Relaxed structures: I4/mmm La2BiO2(103) on Fm-3m TaN(100)

3 cells of La2BiO2(103) on 12 of TaN(100), with [33-1] along [01-5]; the film is strained by +2.0% and −0.2% in the plane and −1.1% along its normal. The learned potential PET-MAD placed the film on the substrate, for up to three pairs of terminations. DFT then relaxed up to 6 Å on each side of the interface, with the rest of the substrate held and the rest of the film rigid, and the same atoms of each slab alone.

The interface (12 Bi, 24 La, 72 N, 24 O and 72 Ta atoms), relaxed in r2SCAN+rVV10:
204
Lattice="6.2063 9.3095 0 -6.2063 9.3095 0 0 0 38.4" pbc="T T F"
N -0.277 3.003 7.139
N -3.381 6.106 7.139
N -0.277 6.106 7.139
N 2.826 6.106 7.139
N -3.381 9.209 7.139
N -0.277 9.209 7.139
N 2.826 9.209 7.139
N 5.929 9.209 7.139
N -3.381 12.312 7.139
N -0.277 12.312 7.139
N 2.826 12.312 7.139
N -0.277 15.415 7.139
Ta -1.831 4.551 7.5
Ta 1.272 4.551 7.5
Ta -4.934 7.654 7.5
Ta -1.831 7.654 7.5
Ta 1.272 7.654 7.5
Ta 4.376 7.654 7.5
Ta -4.934 10.757 7.5
Ta -1.831 10.757 7.5
Ta 1.272 10.757 7.5
Ta 4.376 10.757 7.5
Ta -1.831 13.86 7.5
Ta 1.272 13.86 7.5
Ta -0.238 3.025 9.425
Ta -3.341 6.128 9.425
Ta -0.238 6.128 9.425
Ta 2.865 6.128 9.425
Ta -3.341 9.231 9.425
Ta -0.238 9.231 9.425
Ta 2.865 9.231 9.425
Ta 5.969 9.231 9.425
Ta -3.341 12.334 9.425
Ta -0.238 12.334 9.425
Ta 2.865 12.334 9.425
Ta -0.238 15.437 9.425
N -1.789 4.579 9.677
N 1.314 4.58 9.677
N -4.892 7.683 9.677
N -1.789 7.683 9.677
N 1.314 7.683 9.677
N 4.418 7.683 9.677
N -4.892 10.786 9.677
N -1.789 10.786 9.677
N 1.314 10.786 9.677
N 4.418 10.786 9.677
N -1.789 13.889 9.677
N 1.314 13.889 9.677
N -0.301 3.011 11.68
N -3.404 6.114 11.68
N -0.301 6.114 11.68
N 2.802 6.114 11.68
N -3.404 9.217 11.68
N -0.301 9.217 11.68
N 2.802 9.217 11.68
N 5.905 9.217 11.68
N -3.404 12.32 11.68
N -0.301 12.32 11.68
N 2.802 12.32 11.68
N -0.301 15.423 11.68
Ta -1.844 4.565 11.891
Ta 1.259 4.565 11.891
Ta -4.947 7.668 11.891
Ta -1.844 7.668 11.891
Ta 1.259 7.668 11.891
Ta 4.362 7.668 11.891
Ta -4.947 10.771 11.891
Ta -1.844 10.771 11.891
Ta 1.259 10.771 11.891
Ta 4.362 10.771 11.891
Ta -1.844 13.874 11.891
Ta 1.259 13.874 11.891
Ta -0.014 0.118 13.884
Ta -0.008 3.284 13.855
Ta -0.014 6.344 13.872
Ta -3.138 6.364 13.875
Ta 3.091 6.36 13.871
Ta -3.11 9.421 13.888
Ta -0.038 9.433 13.856
Ta 3.116 9.449 13.859
Ta -3.133 12.604 13.863
Ta -0.039 12.627 13.859
Ta 3.067 12.605 13.867
Ta -0.026 15.688 13.886
N 1.548 7.899 14.121
N -4.671 11.003 14.101
N -1.592 11.036 14.055
N 1.516 11.011 14.054
N 4.632 11.03 14.091
N -1.59 4.822 14.202
N 1.537 4.827 14.207
N -4.685 7.891 14.24
N -1.581 7.865 14.192
N 4.628 7.887 14.246
N -1.584 14.135 14.232
N 1.512 14.129 14.221
N -0.165 9.271 16.046
N -0.135 3.346 16.085
N -3.222 6.294 16.117
N 3.139 9.466 16.133
N -3.136 12.459 16.147
N -0.065 12.491 16.113
N -0.044 6.345 16.2
N 2.992 6.324 16.242
N 6.166 9.352 16.189
N -3.224 9.452 16.153
Ta 1.438 10.826 16.199
Ta -1.543 10.85 16.204
N 3.045 12.455 16.157
N -0.082 15.639 16.221
Ta 1.474 7.979 16.319
Ta -4.848 11.033 16.274
Ta 4.753 10.988 16.276
Ta 1.488 4.655 16.419
Ta -1.694 4.791 16.434
Ta -1.722 7.798 16.428
Ta -4.716 7.826 16.525
Ta 4.553 7.841 16.518
Ta -1.638 14.082 16.468
Ta 1.474 14.084 16.451
Ta 0.023 9.565 18.229
Ta -0.045 6.151 18.317
N -1.559 11.038 18.276
N 1.515 11.06 18.292
Ta 2.929 12.614 18.342
Ta -0.03 12.657 18.262
Ta -0.011 3.067 18.37
Ta -3.088 9.386 18.404
Ta 3.063 9.414 18.371
N -4.585 10.93 18.352
N 4.529 10.972 18.351
Ta -3.03 12.607 18.354
Ta 3.026 6.359 18.547
N 1.447 7.862 18.472
Ta 6.155 9.371 18.463
Ta -2.977 6.362 18.564
N -1.386 7.931 18.627
Ta -0.014 15.77 18.631
N -1.564 4.632 18.747
N 1.524 4.685 18.711
N -1.535 14.139 18.846
N 1.497 14.173 18.834
N -4.565 7.912 18.863
N 4.536 7.916 18.854
O 2.513 6.558 20.51
O -2.523 6.578 20.592
O -0.062 15.871 20.678
Bi -0.06 1.455 21.232
Bi 2.336 10.628 21.162
Bi -2.523 10.688 21.183
La -0.323 7.62 21.265
La 1.992 4.488 21.439
La -2.187 4.399 21.453
La -0.1 13.623 21.49
La -4.349 7.581 21.58
La 4.18 7.605 21.585
O -0.121 5.46 22.058
O 1.92 14.547 22.26
O -2.082 14.561 22.279
O -2.135 3.903 23.727
O 1.946 3.923 23.721
O -0.087 13.118 23.74
La -4.245 10.912 24.349
Bi -2.138 7.785 24.413
Bi 1.949 7.779 24.413
La -0.09 10.831 24.351
La 4.065 10.895 24.357
La -0.092 4.818 24.502
La -2.156 14.072 24.546
La 1.971 14.064 24.544
Bi -0.079 17.07 24.535
O -0.091 2.51 25.138
O -2.163 11.761 25.117
O 1.983 11.756 25.117
O -4.226 10.409 26.679
O -0.088 10.409 26.679
O 4.049 10.409 26.679
La -0.091 2.029 27.435
La -4.229 8.187 27.366
La -0.091 8.187 27.366
La 4.047 8.187 27.366
La -2.16 11.338 27.435
La 1.978 11.338 27.435
Bi -2.165 4.988 27.69
Bi 1.973 4.988 27.69
Bi -0.096 14.297 27.69
O -2.159 9.062 28.18
O 1.979 9.062 28.18
O -0.09 18.371 28.18
O -4.228 7.983 29.805
O -0.091 7.983 29.805
O 4.047 7.983 29.805
Bi -4.229 12.144 30.238
Bi -0.092 12.144 30.238
Bi 4.046 12.144 30.238
La -2.162 8.86 30.442
La 1.976 8.86 30.442
La -0.093 18.169 30.442
La -0.095 5.777 30.646
La -2.164 15.087 30.646
La 1.974 15.087 30.646
O -2.161 6.7 31.281
O 1.976 6.7 31.281
O -0.092 16.009 31.281

The slab of Fm-3m TaN(100) alone (72 N and 72 Ta atoms), relaxed in r2SCAN+rVV10:
144
Lattice="6.2063 9.3095 0 -6.2063 9.3095 0 0 0 25.6" pbc="T T F"
N -0.277 3.003 7.031
N -3.381 6.106 7.031
N -0.277 6.106 7.031
N 2.826 6.106 7.031
N -3.381 9.209 7.031
N -0.277 9.209 7.031
N 2.826 9.209 7.031
N 5.929 9.209 7.031
N -3.381 12.312 7.031
N -0.277 12.312 7.031
N 2.826 12.312 7.031
N -0.277 15.415 7.031
Ta -1.831 4.551 7.392
Ta 1.272 4.551 7.392
Ta -4.934 7.654 7.392
Ta -1.831 7.654 7.392
Ta 1.272 7.654 7.392
Ta 4.376 7.654 7.392
Ta -4.934 10.757 7.392
Ta -1.831 10.757 7.392
Ta 1.272 10.757 7.392
Ta 4.376 10.757 7.392
Ta -1.831 13.86 7.392
Ta 1.272 13.86 7.392
Ta -0.238 3.025 9.317
Ta -3.341 6.128 9.317
Ta -0.238 6.128 9.317
Ta 2.865 6.128 9.317
Ta -3.341 9.231 9.317
Ta -0.238 9.231 9.317
Ta 2.865 9.231 9.317
Ta 5.969 9.231 9.317
Ta -3.341 12.334 9.317
Ta -0.238 12.334 9.317
Ta 2.865 12.334 9.317
Ta -0.238 15.437 9.317
N -1.789 4.579 9.568
N 1.314 4.58 9.568
N -4.892 7.683 9.568
N -1.789 7.683 9.568
N 1.314 7.683 9.568
N 4.418 7.683 9.568
N -4.892 10.786 9.568
N -1.789 10.786 9.568
N 1.314 10.786 9.568
N 4.418 10.786 9.568
N -1.789 13.889 9.568
N 1.314 13.889 9.568
N -0.301 3.011 11.572
N -3.404 6.114 11.572
N -0.301 6.114 11.572
N 2.802 6.114 11.572
N -3.404 9.217 11.572
N -0.301 9.217 11.572
N 2.802 9.217 11.572
N 5.905 9.217 11.572
N -3.404 12.32 11.572
N -0.301 12.32 11.572
N 2.802 12.32 11.572
N -0.301 15.423 11.572
Ta -1.844 4.565 11.783
Ta 1.259 4.565 11.783
Ta -4.947 7.668 11.783
Ta -1.844 7.668 11.783
Ta 1.259 7.668 11.783
Ta 4.362 7.668 11.783
Ta -4.947 10.771 11.783
Ta -1.844 10.771 11.783
Ta 1.259 10.771 11.783
Ta 4.362 10.771 11.783
Ta -1.844 13.874 11.783
Ta 1.259 13.874 11.783
Ta 0.048 3.178 13.743
Ta -3.055 6.277 13.745
Ta 0.049 6.275 13.743
Ta 3.151 6.277 13.745
Ta -6.154 9.376 13.743
Ta -3.053 9.379 13.743
Ta 0.052 9.376 13.743
Ta 3.153 9.379 13.743
Ta -3.052 12.483 13.742
Ta 0.048 12.487 13.743
Ta 3.154 12.483 13.742
Ta 0.049 15.585 13.743
N -1.519 4.722 14.073
N 1.586 4.719 14.072
N -4.622 7.821 14.072
N -1.516 7.82 14.073
N 1.584 7.821 14.072
N 4.69 7.82 14.073
N -4.619 10.927 14.063
N -1.517 10.925 14.063
N 1.587 10.927 14.063
N 4.689 10.925 14.063
N -1.519 14.031 14.074
N 1.586 14.028 14.072
N -0.052 3.113 16.031
N -3.155 6.234 16.047
N -0.048 6.223 16.03
N 3.051 6.234 16.047
N -3.156 9.319 16.021
N -0.056 9.346 16.026
N 3.05 9.319 16.021
N 6.15 9.346 16.025
N -3.154 12.439 16.018
N -0.052 12.423 16.031
N 3.052 12.439 16.017
N -0.048 15.533 16.03
Ta -1.59 4.676 16.262
Ta 1.51 4.676 16.261
Ta -4.71 7.789 16.26
Ta -1.584 7.786 16.262
Ta 1.497 7.789 16.26
Ta 4.622 7.786 16.262
Ta -4.688 10.885 16.254
Ta -1.612 10.887 16.251
Ta 1.519 10.885 16.254
Ta 4.595 10.887 16.251
Ta -1.59 13.986 16.262
Ta 1.51 13.985 16.261
Ta 0.109 3.221 18.185
Ta -2.982 6.302 18.197
Ta 0.102 6.307 18.192
Ta 3.223 6.302 18.197
Ta -6.087 9.388 18.182
Ta -2.993 9.405 18.18
Ta 0.119 9.387 18.182
Ta 3.213 9.405 18.18
Ta -3.001 12.52 18.182
Ta 0.109 12.53 18.185
Ta 3.206 12.52 18.181
Ta 0.101 15.617 18.191
N -1.454 4.741 18.605
N 1.651 4.752 18.595
N -4.549 7.841 18.592
N 1.657 7.841 18.592
N -1.452 7.852 18.606
N 4.754 7.853 18.605
N -4.562 10.948 18.579
N -1.449 10.949 18.559
N 1.644 10.948 18.579
N 4.757 10.949 18.559
N -1.453 14.05 18.605
N 1.651 14.062 18.594

The strained slab of I4/mmm La2BiO2(103) alone (12 Bi, 24 La and 24 O atoms), relaxed in r2SCAN+rVV10:
60
Lattice="6.2063 9.3095 0 -6.2063 9.3095 0 0 0 24" pbc="T T F"
O -2.449 6.297 6.706
O 1.676 6.392 6.733
O -0.405 15.606 6.706
Bi 0.093 1.008 7.191
Bi -2.95 10.318 7.19
La -2.445 4.079 7.397
La 1.676 4.157 7.432
La -4.531 7.167 7.373
La -0.397 7.232 7.409
La 3.748 7.232 7.409
La -0.41 13.388 7.396
Bi 1.677 10.233 7.491
O -0.403 4.994 8.139
O 1.676 14.223 8.092
O -2.451 14.303 8.138
O 1.676 3.707 9.716
O -0.403 12.961 9.668
O 3.756 12.962 9.668
La -0.386 10.661 10.342
La 3.74 10.661 10.342
La -4.53 10.692 10.357
La 1.676 13.838 10.444
La -0.396 4.558 10.487
Bi -2.482 7.501 10.509
Bi 1.676 7.513 10.519
La -2.458 13.867 10.486
Bi -0.372 16.81 10.51
O -0.399 2.29 11.147
O -2.454 11.599 11.147
O 1.676 11.595 11.158
O -4.528 10.238 12.688
O -0.39 10.239 12.688
O 3.747 10.239 12.688
La -0.393 1.859 13.445
La -4.531 8.017 13.376
La -0.393 8.017 13.376
La 3.744 8.017 13.376
La -2.462 11.168 13.445
La 1.676 11.168 13.445
Bi -2.467 4.818 13.699
Bi 1.671 4.818 13.699
Bi -0.398 14.127 13.699
O -2.461 8.891 14.19
O 1.677 8.891 14.19
O 5.814 8.891 14.19
O -4.53 7.812 15.815
O -0.393 7.812 15.815
O 3.745 7.812 15.815
Bi 1.675 2.664 16.248
Bi -0.394 11.973 16.248
Bi 3.744 11.973 16.248
La -2.464 8.69 16.452
La 1.674 8.69 16.452
La -0.395 17.999 16.452
La -0.397 5.607 16.656
La -2.466 14.916 16.656
La 1.672 14.916 16.656
O -2.463 6.529 17.29
O 1.674 6.529 17.29
O -0.395 15.839 17.29
